Computed properties of Ca2TaN3 (C2/m)

This crystal was built from Mg2TaN3 (C2/m; itself a constructed crystal) by replacing Mg by Ca.

Structure relaxed by r2SCAN in our DFT code. Also run on that structure: the hybrid HSE06 (our DFT code). Relaxed separately: PBEsol (our DFT code) and the machine-learned potential SevenNet-0.

Computing times, on virtual CPUs of a shared AMD EPYC server
Method | k-points | One run
r2SCAN (our DFT code) | 8×8×7 | 2.1 min on 1 CPU
r2SCAN (VASP) | 8×8×7 | not given
PBEsol (our DFT code) | 8×8×7 | 88 s on 1 CPU
TASK (VASP) | 8×8×7 | not given
r2SCAN (our DFT code, second run) | 8×8×7 | 72 s on 1 CPU
HSE06 (our DFT code) | 4×4×4 | 48 s on 2 CPUs
SevenNet-0 | n/a | under 1 s on 1 CPU
One run is the wall time to compute the 12-atom cell from scratch, at fixed geometry with those k-points, plus any analysis of its bands, orbitals and charges, which differs between methods.

A machine-learned potential finds that this structure, once disturbed, distorts and gains at least 6 meV per atom.

The crystal is monoclinic, C2/m (No. 12), with a = 5.672 Å, b = 9.818 Å, c = 5.859 Å, β = 109.1°. Its sites are N 4i (0.204, 0, 0.714), 8j (0.246, 0.184, 0.288); Ca 2a (0, 0, 0), 2d (0, 1/2, 1/2), 4g (0, 0.336, 0); Ta 4h (0, 0.168, 1/2). Ca has 6 N at 2.33 to 2.56 Å; Ta has 6 N at 2.14 to 2.16 Å.

Property | r2SCAN | HSE06 | PBEsol | SevenNet-0
Band gap (eV) | 1.24 | 1.84 | 0.79 | n/a
Formation energy (eV/atom) | −1.452 | n/a | −1.362 | −1.258
Volume per atom (Å³) | 12.85 | n/a | 12.61 | 13.05
Harmonic-mean electron mass (m_e) | 0.365 | n/a | 0.320 | n/a
Harmonic-mean hole mass (m_e) | 0.55 | n/a | 0.51 | n/a
Highest TO phonon at Γ (cm⁻¹) | n/a | n/a | 650 | 587

In r2SCAN the gap is indirect; the valence edge is mainly N p; the conduction edge is mainly Ta d and Ca d.

At 0 K, PBEsol finds it unstable, with imaginary vibration at the zone centre (down to 50i cm⁻¹).